Relaxed structures from a DFT study of these cases:
- the reaction N-H* + RuCp2 → N-Ru(C5H5)* + CpH (RuCp2 = bis(cyclopentadienyl)ruthenium) on amorphous Si3N4 with 4.3 NH2 and 4.3 NH per nm²
- bis(cyclopentadienyl)ruthenium adsorbed on amorphous Si3N4 with 4.3 NH2 and 4.3 NH per nm²

They can include metastable forms and reference structures, such as a clean host or a free molecule. Learned potentials proposed many of the starting structures, and made any amorphous part.

A slab (C5H32N46RuSi31), relaxed in r2SCAN+rVV10 with the first 39 atoms held:
115
Lattice="10.7284 0 0 0.5929 10.8538 0 0 0 30" pbc="T T F"
H 2.188 4.547 6
H 5.754 2.33 6.18
H 10.494 4.26 6.169
H 3.997 7.335 6.398
H 6.981 8.052 6.418
H 3.483 2.948 6.589
H 6.258 10.457 6.727
H 5.228 4.858 6.786
Si 1.007 4.578 6.898
H 1.956 8.568 7.009
H 10.335 1.802 7.178
N 3.734 6.919 7.282
Si 5.192 1.868 7.478
N 3.711 2.662 7.536
N 8.811 6.255 7.483
H 2.967 10.382 7.474
N 5.474 0.144 7.553
H 8.732 0.884 7.606
H 11.187 8.916 7.608
N 0.959 6.191 7.706
Si 7.428 7.49 7.714
N 8.138 0.096 7.828
Si 4.791 5.75 7.882
Si 2.231 7.385 7.867
N 10.335 8.554 8.019
N 1.193 3.546 8.276
Si 10.277 6.88 8.401
N 3.258 10.443 8.433
Si 10.619 2.415 8.501
N 6.178 6.616 8.522
Si 6.696 0.455 8.708
N 6.376 2.136 8.84
Si 2.89 3.427 8.774
Si 9.291 9.658 8.783
Si 8.696 4.95 8.914
N 7.897 8.588 8.904
N 9.094 3.269 8.985
N 3.942 4.813 9.137
N 2.371 7.853 9.543
N 0.541 1.12 9.525
Si 2.264 0.794 9.616
Si 3.496 9.257 9.618
Si 7.496 3.032 9.838
N 9.797 5.981 9.792
N 7.274 4.744 9.887
N 3.051 2.274 10.023
N 4.983 8.611 9.99
Si 6.639 8.916 10.04
Si 6.426 6.2 10.215
N 7.096 10.532 10.348
N 9.639 10.503 10.308
Si 3.916 5.088 10.83
N 3.445 10.551 10.795
Si 10.517 0.277 10.863
Si 1.971 7.055 11.105
N 7.037 7.59 11.105
N 5.015 6.275 11.246
N 2.292 5.333 11.295
Si 10.036 5.757 11.449
N 7.786 2.486 11.458
Si 8.418 10.325 11.509
N 4.607 3.793 11.635
Si 4.715 7.937 11.611
N 0.973 9.692 11.583
Si 3.625 2.449 11.662
N 10.517 4.126 11.792
N 0.395 7.061 11.799
N 3.04 7.98 12.14
N 4.75 1.279 12.237
N 10.478 1.364 12.202
Si 4.408 10.708 12.247
Si 9.445 2.768 12.254
Si 1.421 4.233 12.403
Si 10.646 8.603 12.4
N 8.974 8.859 12.372
Si 6.46 1.778 12.54
H 5.092 4.013 12.5
N 8.732 6.028 12.521
Si 7.923 7.513 12.553
N 5.271 9.271 12.572
N 2.196 2.688 12.653
Si 2.189 9.39 12.771
N 7.326 0.343 12.877
H 8.548 5.315 13.216
Si 1.239 1.339 13.286
N 2.978 10.82 13.277
H 5.814 9.138 13.417
H 7.73 0.09 13.767
N 6.252 2.876 13.838
N 9.104 3.177 13.916
N 0.885 8.904 13.891
N 1.288 4.847 14.023
N 7.04 7.634 14.039
H 0.96 5.8 14.11
H 7.088 3.314 14.21
H 9.901 3.69 14.291
H 6.443 6.856 14.288
H 9.003 2.349 14.5
H 5.562 2.65 14.539
H 1.048 8.131 14.527
H 2.107 4.72 14.604
H 7.591 7.896 14.845
N 0.612 1.249 14.861
H 0.529 2.08 15.433
Ru 10.9 10.478 15.45
H 8.013 10.008 15.549
H 9.621 7.923 16.142
C 8.925 10.054 16.128
C 9.744 8.942 16.485
C 8.863 0.38 16.779
H 8.427 1.369 16.753
C 10.825 9.425 17.281
C 10.633 10.846 17.487
H 0.899 8.83 17.691
H 10.676 0.636 18.078

A slab (H28N46Si31), relaxed in r2SCAN+rVV10 with the first 39 atoms held:
105
Lattice="10.7284 0 0 0.5929 10.8538 0 0 0 30" pbc="T T F"
H 2.188 4.547 6
H 5.754 2.33 6.18
H 10.494 4.26 6.169
H 3.997 7.335 6.398
H 6.981 8.052 6.418
H 3.483 2.948 6.589
H 6.258 10.457 6.727
H 5.228 4.858 6.786
Si 1.007 4.578 6.898
H 1.956 8.568 7.009
H 10.335 1.802 7.178
N 3.734 6.919 7.282
Si 5.192 1.868 7.478
N 3.711 2.662 7.536
N 8.811 6.255 7.483
H 2.967 10.382 7.474
N 5.474 0.144 7.553
H 8.732 0.884 7.606
H 11.187 8.916 7.608
N 0.959 6.191 7.706
Si 7.428 7.49 7.714
N 8.138 0.096 7.828
Si 4.791 5.75 7.882
Si 2.231 7.385 7.867
N 10.335 8.554 8.019
N 1.193 3.546 8.276
Si 10.277 6.88 8.401
N 3.258 10.443 8.433
Si 10.619 2.415 8.501
N 6.178 6.616 8.522
Si 6.696 0.455 8.708
N 6.376 2.136 8.84
Si 2.89 3.427 8.774
Si 9.291 9.658 8.783
Si 8.696 4.95 8.914
N 7.897 8.588 8.904
N 9.094 3.269 8.985
N 3.942 4.813 9.137
N 2.371 7.853 9.543
Si 2.254 0.796 9.612
N 0.534 1.143 9.567
Si 3.473 9.262 9.639
Si 7.492 3.033 9.843
N 9.797 5.969 9.789
N 7.276 4.75 9.899
N 3.076 2.261 9.994
N 4.974 8.64 9.992
Si 6.623 8.929 10.009
Si 6.406 6.203 10.219
N 7.101 10.532 10.34
N 9.648 10.519 10.303
Si 3.915 5.084 10.822
N 3.395 10.564 10.811
Si 10.521 0.265 10.9
Si 1.999 7.075 11.111
N 6.944 7.638 11.144
N 4.995 6.275 11.229
N 2.299 5.343 11.274
N 7.769 2.463 11.466
Si 10.055 5.75 11.45
Si 8.431 10.295 11.488
Si 3.64 2.437 11.621
N 4.632 3.779 11.612
Si 4.777 7.948 11.633
N 0.957 9.678 11.617
N 10.53 4.11 11.813
N 0.412 7.046 11.758
N 3.075 8.022 12.141
N 4.718 1.244 12.225
N 10.448 1.351 12.277
Si 9.422 2.786 12.271
N 8.964 8.821 12.315
Si 4.324 10.7 12.278
Si 1.464 4.259 12.395
Si 10.638 8.556 12.411
Si 6.424 1.74 12.526
H 5.019 4.057 12.505
N 8.757 6.04 12.525
N 2.208 2.684 12.575
Si 7.895 7.489 12.563
N 5.222 9.285 12.694
H 6.185 9.577 12.834
N 7.264 0.279 12.857
Si 2.132 9.356 12.85
H 8.515 5.27 13.142
Si 1.242 1.399 13.23
N 2.906 10.833 13.328
H 7.581 0 13.772
N 6.224 2.73 13.907
N 8.985 3.263 13.881
N 0.842 8.796 13.876
N 1.602 4.966 13.955
N 6.976 7.414 14.001
H 6.771 3.559 14.073
H 1.298 5.921 14.072
H 6.224 8.043 14.234
H 8.429 2.61 14.421
H 5.322 2.751 14.354
H 9.82 3.476 14.417
H 0.94 8.131 14.629
H 1.349 4.392 14.747
N 0.754 1.846 14.83
H 7.41 7.017 14.819
H 10.681 1.327 15.167
H 1.5 1.731 15.506

A slab (C5H32N46RuSi31), relaxed in r2SCAN+rVV10 with the first 39 atoms held:
115
Lattice="10.7284 0 0 0.5929 10.8538 0 0 0 30" pbc="T T F"
H 2.188 4.547 6
H 5.754 2.33 6.18
H 10.494 4.26 6.169
H 3.997 7.335 6.398
H 6.981 8.052 6.418
H 3.483 2.948 6.589
H 6.258 10.457 6.727
H 5.228 4.858 6.786
Si 1.007 4.578 6.898
H 1.956 8.568 7.009
H 10.335 1.802 7.178
N 3.734 6.919 7.282
Si 5.192 1.868 7.478
N 3.711 2.662 7.536
N 8.811 6.255 7.483
H 2.967 10.382 7.474
N 5.474 0.144 7.553
H 8.732 0.884 7.606
H 11.187 8.916 7.608
N 0.959 6.191 7.706
Si 7.428 7.49 7.714
N 8.138 0.096 7.828
Si 4.791 5.75 7.882
Si 2.231 7.385 7.867
N 10.335 8.554 8.019
N 1.193 3.546 8.276
Si 10.277 6.88 8.401
N 3.258 10.443 8.433
Si 10.619 2.415 8.501
N 6.178 6.616 8.522
Si 6.696 0.455 8.708
N 6.376 2.136 8.84
Si 2.89 3.427 8.774
Si 9.291 9.658 8.783
Si 8.696 4.95 8.914
N 7.897 8.588 8.904
N 9.094 3.269 8.985
N 3.942 4.813 9.137
N 2.371 7.853 9.543
Si 2.245 0.789 9.619
N 0.516 1.12 9.569
Si 3.489 9.26 9.63
Si 7.497 3.035 9.831
N 9.811 5.955 9.783
N 7.268 4.74 9.873
N 3.064 2.258 9.994
N 4.983 8.627 10.011
Si 6.643 8.915 10.039
Si 6.439 6.204 10.21
N 9.637 10.443 10.356
N 7.098 10.529 10.352
Si 3.919 5.118 10.821
N 3.411 10.554 10.812
Si 10.509 0.249 10.922
Si 1.944 7.082 11.107
N 7.102 7.584 11.063
N 5.031 6.295 11.249
N 2.29 5.364 11.269
Si 10.029 5.734 11.445
N 7.79 2.486 11.451
Si 8.4 10.322 11.548
Si 3.647 2.454 11.614
N 4.623 3.804 11.595
Si 4.69 7.947 11.626
N 0.945 9.68 11.673
N 10.542 4.112 11.825
N 11.081 7.064 11.774
N 3.03 7.997 12.141
N 4.74 1.278 12.223
N 10.472 1.359 12.276
Si 9.434 2.785 12.271
Si 4.382 10.713 12.259
Si 1.473 4.267 12.396
Si 6.445 1.799 12.527
H 5.057 4.049 12.477
N 8.68 5.954 12.467
Si 10.636 8.563 12.509
N 2.223 2.697 12.574
Si 7.882 7.44 12.557
N 8.926 8.862 12.58
N 5.266 9.279 12.587
N 7.371 0.42 12.883
Si 2.16 9.367 12.86
Si 1.269 1.403 13.229
H 8.635 5.312 13.252
N 2.954 10.841 13.324
H 5.765 9.149 13.462
H 7.947 10.788 13.784
N 6.203 2.836 13.866
N 9.009 3.229 13.899
N 0.919 8.775 13.917
N 1.615 4.971 13.959
N 7.097 7.618 14.049
H 6.856 3.552 14.139
H 1.276 5.912 14.094
H 5.319 2.859 14.345
H 8.525 2.517 14.433
H 9.839 3.497 14.417
H 6.426 6.98 14.456
H 1.398 4.376 14.747
H 1.034 8.112 14.668
N 0.795 1.841 14.833
Ru 8.282 8.885 14.955
H 10.628 1.489 15.14
H 1.488 1.621 15.538
H 10.612 10.479 15.653
H 7.574 0.819 15.823
C 9.718 10.077 16.101
C 8.429 10.674 16.146
C 9.602 8.747 16.602
H 10.405 8.029 16.68
C 7.51 9.721 16.724
H 6.459 9.888 16.905
C 8.24 8.533 17.026
H 7.846 7.635 17.477

A slab (C5H32N46RuSi31), relaxed in r2SCAN+rVV10 with the first 39 atoms held:
115
Lattice="10.7284 0 0 0.5929 10.8538 0 0 0 30" pbc="T T F"
H 2.188 4.547 6
H 5.754 2.33 6.18
H 10.494 4.26 6.169
H 3.997 7.335 6.398
H 6.981 8.052 6.418
H 3.483 2.948 6.589
H 6.258 10.457 6.727
H 5.228 4.858 6.786
Si 1.007 4.578 6.898
H 1.956 8.568 7.009
H 10.335 1.802 7.178
N 3.734 6.919 7.282
Si 5.192 1.868 7.478
N 3.711 2.662 7.536
N 8.811 6.255 7.483
H 2.967 10.382 7.474
N 5.474 0.144 7.553
H 8.732 0.884 7.606
H 11.187 8.916 7.608
N 0.959 6.191 7.706
Si 7.428 7.49 7.714
N 8.138 0.096 7.828
Si 4.791 5.75 7.882
Si 2.231 7.385 7.867
N 10.335 8.554 8.019
N 1.193 3.546 8.276
Si 10.277 6.88 8.401
N 3.258 10.443 8.433
Si 10.619 2.415 8.501
N 6.178 6.616 8.522
Si 6.696 0.455 8.708
N 6.376 2.136 8.84
Si 2.89 3.427 8.774
Si 9.291 9.658 8.783
Si 8.696 4.95 8.914
N 7.897 8.588 8.904
N 9.094 3.269 8.985
N 3.942 4.813 9.137
N 2.371 7.853 9.543
Si 2.245 0.789 9.619
N 0.516 1.12 9.569
Si 3.489 9.26 9.63
Si 7.497 3.035 9.831
N 9.811 5.955 9.783
N 7.268 4.74 9.873
N 3.065 2.257 9.993
N 4.983 8.627 10.012
Si 6.643 8.915 10.04
Si 6.439 6.204 10.21
N 9.637 10.443 10.356
N 7.098 10.529 10.352
Si 3.919 5.118 10.821
N 3.411 10.554 10.812
Si 10.509 0.25 10.922
Si 1.943 7.082 11.107
N 7.102 7.584 11.064
N 2.29 5.364 11.269
N 5.032 6.294 11.25
Si 10.03 5.733 11.444
N 7.79 2.486 11.451
Si 8.399 10.322 11.548
Si 3.647 2.454 11.613
N 4.623 3.804 11.595
Si 4.689 7.946 11.627
N 0.944 9.68 11.674
N 10.543 4.112 11.824
N 11.08 7.064 11.774
N 3.029 7.996 12.142
N 4.74 1.278 12.223
N 10.472 1.359 12.277
Si 9.434 2.785 12.271
Si 4.381 10.712 12.259
Si 1.473 4.267 12.396
Si 6.445 1.799 12.526
H 5.055 4.05 12.477
N 8.68 5.953 12.466
Si 10.635 8.564 12.509
N 2.223 2.696 12.574
Si 7.882 7.439 12.557
N 8.925 8.862 12.581
N 5.266 9.278 12.588
N 7.371 0.421 12.883
Si 2.16 9.367 12.861
Si 1.269 1.403 13.229
H 8.638 5.312 13.252
N 2.954 10.841 13.325
H 5.758 9.148 13.466
H 7.943 10.788 13.784
N 6.205 2.837 13.865
N 9.009 3.232 13.898
N 0.918 8.775 13.918
N 1.616 4.972 13.958
H 6.85 3.565 14.126
H 1.283 5.915 14.092
N 7.1 7.612 14.051
H 5.317 2.866 14.339
H 8.519 2.524 14.432
H 9.839 3.496 14.417
H 6.433 6.97 14.458
H 1.398 4.378 14.747
H 1.033 8.11 14.667
N 0.796 1.843 14.833
Ru 8.276 8.886 14.957
H 10.63 1.491 15.141
H 1.489 1.624 15.537
H 10.6 10.491 15.649
H 7.557 0.819 15.816
C 9.709 10.086 16.099
C 8.417 10.677 16.143
C 9.599 8.756 16.604
H 10.406 8.043 16.685
C 7.503 9.722 16.725
H 6.45 9.885 16.904
C 8.237 8.537 17.027
H 7.847 7.638 17.48

A slab (C10H38N46RuSi31), relaxed in r2SCAN+rVV10 with the first 39 atoms held:
126
Lattice="10.7284 0 0 0.5929 10.8538 0 0 0 30" pbc="T T F"
H 2.188 4.547 6
H 5.754 2.33 6.18
H 10.494 4.261 6.169
H 3.997 7.335 6.398
H 6.981 8.052 6.417
H 3.483 2.948 6.589
H 6.258 10.457 6.727
H 5.228 4.859 6.786
Si 1.007 4.577 6.898
H 1.956 8.568 7.009
H 10.335 1.802 7.178
N 3.734 6.919 7.282
Si 5.192 1.868 7.478
N 3.711 2.662 7.536
N 8.811 6.255 7.483
H 2.967 10.382 7.474
N 5.474 0.144 7.553
H 8.732 0.884 7.606
H 11.187 8.916 7.608
N 0.959 6.191 7.706
Si 7.428 7.49 7.714
N 8.138 0.096 7.828
Si 4.791 5.75 7.882
Si 2.231 7.385 7.867
N 10.335 8.554 8.019
N 1.193 3.546 8.275
Si 10.277 6.88 8.401
N 3.258 10.443 8.433
Si 10.619 2.415 8.501
N 6.178 6.616 8.522
Si 6.697 0.455 8.707
N 6.376 2.136 8.839
Si 2.889 3.427 8.774
Si 9.291 9.658 8.783
Si 8.696 4.95 8.914
N 7.897 8.588 8.904
N 9.094 3.269 8.985
N 3.942 4.813 9.137
N 2.371 7.853 9.543
Si 2.262 0.794 9.616
N 0.54 1.14 9.561
Si 3.484 9.26 9.629
Si 7.496 3.029 9.838
N 9.802 5.961 9.788
N 7.275 4.741 9.895
N 3.081 2.258 9.993
N 4.978 8.625 9.998
Si 6.637 8.917 10.039
Si 6.421 6.199 10.216
N 7.098 10.531 10.344
N 9.639 10.527 10.313
Si 3.914 5.097 10.822
N 3.429 10.558 10.808
Si 10.522 0.269 10.891
Si 1.961 7.068 11.1
N 7.028 7.59 11.102
N 5.009 6.282 11.249
N 2.286 5.345 11.258
N 7.787 2.459 11.459
Si 10.041 5.744 11.452
Si 8.421 10.341 11.509
Si 3.653 2.443 11.619
N 4.626 3.793 11.599
Si 4.703 7.944 11.613
N 0.968 9.678 11.583
N 10.528 4.111 11.824
N 11.109 7.057 11.762
N 3.033 7.992 12.142
N 4.743 1.268 12.241
N 10.474 1.35 12.27
Si 9.435 2.772 12.273
Si 4.38 10.705 12.263
Si 1.468 4.253 12.385
Si 10.636 8.584 12.414
N 8.956 8.863 12.366
Si 6.45 1.775 12.544
H 5.076 4.023 12.479
N 8.739 6.033 12.525
Si 7.914 7.511 12.546
N 2.217 2.681 12.567
N 5.26 9.275 12.591
Si 2.139 9.375 12.822
N 7.385 0.39 12.901
Si 1.266 1.392 13.221
H 8.543 5.306 13.205
N 2.945 10.83 13.315
H 5.774 9.125 13.454
H 7.84 10.661 13.715
N 6.193 2.865 13.837
N 9.01 3.21 13.905
N 1.635 4.936 13.946
N 0.851 8.847 13.859
N 7.027 7.638 14.037
H 1.357 5.886 14.136
H 6.915 3.469 14.197
H 6.307 6.944 14.205
H 8.586 2.453 14.431
H 5.373 2.784 14.415
H 9.853 3.477 14.405
H 1.458 4.343 14.745
H 3.131 7.132 14.682
H 0.949 8.225 14.653
N 0.785 1.81 14.837
H 10.103 6.465 14.948
H 7.619 7.673 14.86
H 10.721 1.269 15.161
H 1.539 1.67 15.5
C 3.14 7.218 15.76
C 10.219 6.599 16.015
H 2.803 9.401 16.102
H 9.916 8.799 16.296
H 3.488 5.108 16.401
C 2.974 8.418 16.516
H 10.614 4.512 16.726
C 3.34 6.141 16.675
C 10.099 7.829 16.735
C 10.48 5.558 16.958
Ru 1.376 7.02 17.058
C 3.078 8.083 17.901
C 3.305 6.675 18
C 10.28 7.546 18.123
C 10.516 6.143 18.261
H 2.996 8.771 18.729
H 3.426 6.115 18.914
H 10.247 8.265 18.927
H 10.693 5.618 19.187
